Relaxed structures: Pnma IrGe(011) on P63mc AlN(11-20)

2 cells of IrGe(011) on 3 of AlN(11-20), with [100] along [1-100]; the film is strained by +3.7% and −3.4% in the plane and +0.3% along its normal. The learned potential PET-MAD placed the film on the substrate, for up to three pairs of terminations. DFT then relaxed up to 6 Å on each side of the interface, with the rest of the substrate held and the rest of the film rigid, and the same atoms of each slab alone.

The interface (72 Al, 32 Ge, 32 Ir and 72 N atoms), relaxed in r2SCAN+rVV10:
208
Lattice="0 5.3721 0 -14.9154 0 0 0 0 43.2" pbc="T T F"
N -11.808 0.896 6.819
N -6.837 0.896 6.819
N -1.865 0.896 6.819
N -14.293 4.478 6.82
N -9.321 4.478 6.82
N -4.349 4.478 6.82
Al -10.046 0.734 6.99
Al -5.074 0.734 6.99
Al -0.102 0.734 6.99
Al -12.53 4.64 6.987
Al -7.559 4.64 6.987
Al -2.587 4.64 6.987
N -14.324 1.79 8.339
Al -12.428 1.804 8.302
N -9.353 1.79 8.339
Al -7.456 1.804 8.302
N -4.381 1.79 8.339
Al -2.484 1.804 8.302
N -11.838 3.582 8.337
Al -9.943 3.568 8.301
N -6.867 3.582 8.337
Al -4.971 3.568 8.301
N -1.895 3.582 8.337
Al 0.001 3.568 8.301
N -11.853 0.905 9.895
Al -9.953 0.891 9.914
N -6.881 0.905 9.895
Al -4.981 0.891 9.914
N -1.909 0.905 9.895
Al -0.009 0.891 9.914
N -14.338 4.468 9.894
Al -12.438 4.482 9.913
N -9.366 4.468 9.894
Al -7.466 4.482 9.913
N -4.395 4.468 9.894
Al -2.494 4.482 9.913
N -14.333 1.79 11.447
Al -12.438 1.794 11.449
N -9.361 1.79 11.447
Al -7.466 1.794 11.449
N -4.39 1.79 11.447
Al -2.494 1.794 11.449
N -11.848 3.582 11.446
Al -9.952 3.579 11.449
N -6.876 3.582 11.446
Al -4.98 3.579 11.449
N -1.904 3.582 11.446
Al -0.009 3.579 11.449
N -11.849 0.895 12.995
Al -9.952 0.895 12.995
N -6.878 0.895 12.995
Al -4.98 0.895 12.995
N -1.906 0.895 12.995
Al -0.008 0.895 12.995
N -14.335 4.477 12.995
Al -12.438 4.477 12.995
N -9.364 4.477 12.995
Al -7.466 4.477 12.995
N -4.392 4.477 12.995
Al -2.494 4.477 12.995
N -14.335 1.791 14.546
Al -12.438 1.791 14.546
N -9.364 1.791 14.546
Al -7.466 1.791 14.546
N -4.392 1.791 14.546
Al -2.494 1.791 14.546
N -11.849 3.581 14.546
Al -9.952 3.581 14.546
N -6.878 3.581 14.546
Al -4.98 3.581 14.546
N -1.906 3.581 14.546
Al -0.008 3.581 14.546
N -11.849 0.895 16.097
Al -9.952 0.895 16.097
N -6.878 0.895 16.097
Al -4.98 0.895 16.097
N -1.906 0.895 16.097
Al -0.008 0.895 16.097
N -14.335 4.477 16.097
Al -12.438 4.477 16.097
N -9.364 4.477 16.097
Al -7.466 4.477 16.097
N -4.392 4.477 16.097
Al -2.494 4.477 16.097
N -14.335 1.791 17.648
Al -12.438 1.791 17.648
N -9.364 1.791 17.648
Al -7.466 1.791 17.648
N -4.392 1.791 17.648
Al -2.494 1.791 17.648
N -11.849 3.581 17.648
Al -9.952 3.581 17.648
N -6.878 3.581 17.648
Al -4.98 3.581 17.648
N -1.906 3.581 17.648
Al -0.008 3.581 17.648
N -11.851 0.889 19.189
Al -9.952 0.878 19.171
N -6.87 0.894 19.205
Al -4.974 0.901 19.21
N -1.911 0.914 19.215
Al -0.014 0.897 19.205
N -14.343 4.473 19.217
Al -12.445 4.473 19.198
N -9.36 4.465 19.193
Al -7.459 4.473 19.204
N -4.39 4.478 19.21
Al -2.495 4.49 19.196
Al -12.448 1.79 20.73
N -9.348 1.766 20.7
Al -9.955 3.542 20.728
N -11.854 3.573 20.742
N -14.342 1.781 20.761
Al -7.454 1.787 20.761
N -4.393 1.8 20.765
Al -2.495 1.831 20.769
N -6.87 3.578 20.752
Al -4.979 3.596 20.783
N -1.909 3.625 20.76
Al -0.006 3.581 20.788
Al -9.956 0.81 22.176
Al -14.885 0.867 22.328
N -11.824 0.879 22.25
N -6.897 0.885 22.347
Al -5.002 0.921 22.341
N -1.864 0.97 22.347
N -9.348 4.42 22.264
Al -12.421 4.483 22.31
Al -7.47 4.465 22.31
Al -2.529 4.567 22.275
N -14.31 4.444 22.372
N -4.421 4.516 22.355
N -9.438 1.671 23.711
N -4.337 1.917 23.74
N -14.151 1.765 23.802
Al -12.268 1.87 23.768
Al -2.508 1.966 23.828
N -6.951 3.51 23.815
N -11.711 3.598 23.767
N -1.872 3.721 23.777
Al -7.575 1.79 23.871
Al -9.86 3.513 23.85
Al -5.067 3.59 23.935
Al -14.891 3.521 23.952
Ge -9.805 0.484 25.251
Ge -2.336 4.894 25.325
Ge -13.796 0.682 25.439
Ir -7.984 4.217 25.679
Ge -6.139 0.488 25.758
Ir -11.884 4.47 25.767
Ir -3.91 1.497 25.926
Ir -11.579 1.783 26.308
Ir -4.486 4.197 26.307
Ir -0.22 4.22 26.355
Ir -0.932 1.489 26.457
Ir -8.118 1.584 26.593
Ge -9.892 3.378 27.181
Ge -13.648 2.618 27.299
Ge -6.124 2.782 27.284
Ge -2.455 3.149 27.282
Ge -11.765 0.341 28.276
Ge -4.279 0.608 28.281
Ge -8.061 5.259 28.357
Ge -0.604 0.055 28.5
Ir -9.758 1.586 29.175
Ir -5.921 4.327 29.243
Ir -2.267 1.618 29.319
Ir -13.461 4.27 29.269
Ir -6.382 1.605 29.429
Ir -2.723 4.295 29.444
Ir -13.82 1.61 29.545
Ir -10.08 4.269 29.493
Ge -11.715 2.621 30.365
Ge -4.354 2.648 30.386
Ge -8.007 3.188 30.372
Ge -0.627 3.228 30.389
Ge -9.905 0.555 31.477
Ge -2.447 0.555 31.477
Ge -13.634 5.325 31.485
Ge -6.176 5.325 31.485
Ir -7.826 1.59 32.343
Ir -0.368 1.59 32.343
Ir -11.553 4.292 32.351
Ir -4.095 4.292 32.351
Ir -11.947 1.6 32.6
Ir -4.49 1.6 32.6
Ir -8.219 4.277 32.598
Ir -0.761 4.277 32.598
Ge -9.882 2.696 33.499
Ge -2.425 2.696 33.499
Ge -13.613 3.179 33.501
Ge -6.156 3.179 33.501
Ge -8.013 0.546 34.594
Ge -0.555 0.546 34.594
Ge -11.743 5.339 34.601
Ge -4.286 5.339 34.601
Ir -13.355 1.625 35.505
Ir -5.898 1.625 35.505
Ir -9.623 4.254 35.501
Ir -2.166 4.254 35.501
Ir -10.112 1.551 35.643
Ir -2.654 1.551 35.643
Ir -13.85 4.325 35.642
Ir -6.393 4.325 35.642
Ge -7.997 2.592 36.381
Ge -0.539 2.592 36.381
Ge -11.721 3.28 36.377
Ge -4.264 3.28 36.377

The strained slab of Pnma IrGe(011) alone (32 Ge and 32 Ir atoms), relaxed in r2SCAN+rVV10:
64
Lattice="0 5.3721 0 -14.9154 0 0 0 0 24" pbc="T T F"
Ge -13.821 0.588 6.58
Ge -6.363 0.588 6.58
Ge -10.092 5.322 6.581
Ge -2.634 5.322 6.581
Ir -11.717 1.665 7.263
Ir -4.259 1.665 7.263
Ir -7.987 4.243 7.263
Ir -0.529 4.243 7.263
Ir -8.454 1.58 7.45
Ir -0.996 1.58 7.45
Ir -12.183 4.329 7.449
Ir -4.726 4.329 7.45
Ge -13.81 2.687 8.32
Ge -6.353 2.687 8.32
Ge -10.082 3.222 8.316
Ge -2.624 3.222 8.316
Ge -11.857 0.54 9.424
Ge -4.399 0.54 9.424
Ge -8.126 5.37 9.424
Ge -0.668 5.37 9.424
Ir -9.777 1.608 10.33
Ir -2.32 1.608 10.33
Ir -13.505 4.301 10.334
Ir -6.048 4.301 10.334
Ir -13.924 1.616 10.555
Ir -6.466 1.616 10.555
Ir -10.197 4.293 10.551
Ir -2.74 4.293 10.551
Ge -11.844 2.661 11.447
Ge -4.386 2.661 11.447
Ge -8.116 3.251 11.443
Ge -0.659 3.251 11.443
Ge -10.011 0.569 12.551
Ge -2.554 0.569 12.551
Ge -13.741 5.338 12.559
Ge -6.283 5.338 12.559
Ir -7.933 1.603 13.417
Ir -0.475 1.603 13.417
Ir -11.659 4.305 13.425
Ir -4.201 4.305 13.425
Ir -12.054 1.613 13.674
Ir -4.596 1.613 13.674
Ir -8.326 4.29 13.672
Ir -0.868 4.29 13.672
Ge -9.989 2.709 14.573
Ge -2.531 2.709 14.573
Ge -13.72 3.192 14.574
Ge -6.262 3.192 14.574
Ge -8.12 0.559 15.668
Ge -0.662 0.559 15.668
Ge -11.85 5.352 15.675
Ge -4.392 5.352 15.675
Ir -13.462 1.638 16.579
Ir -6.004 1.638 16.579
Ir -9.73 4.267 16.575
Ir -2.272 4.267 16.575
Ir -10.219 1.564 16.717
Ir -2.761 1.564 16.717
Ir -13.957 4.338 16.716
Ir -6.499 4.338 16.716
Ge -8.104 2.605 17.455
Ge -0.646 2.605 17.455
Ge -11.828 3.293 17.451
Ge -4.37 3.293 17.451
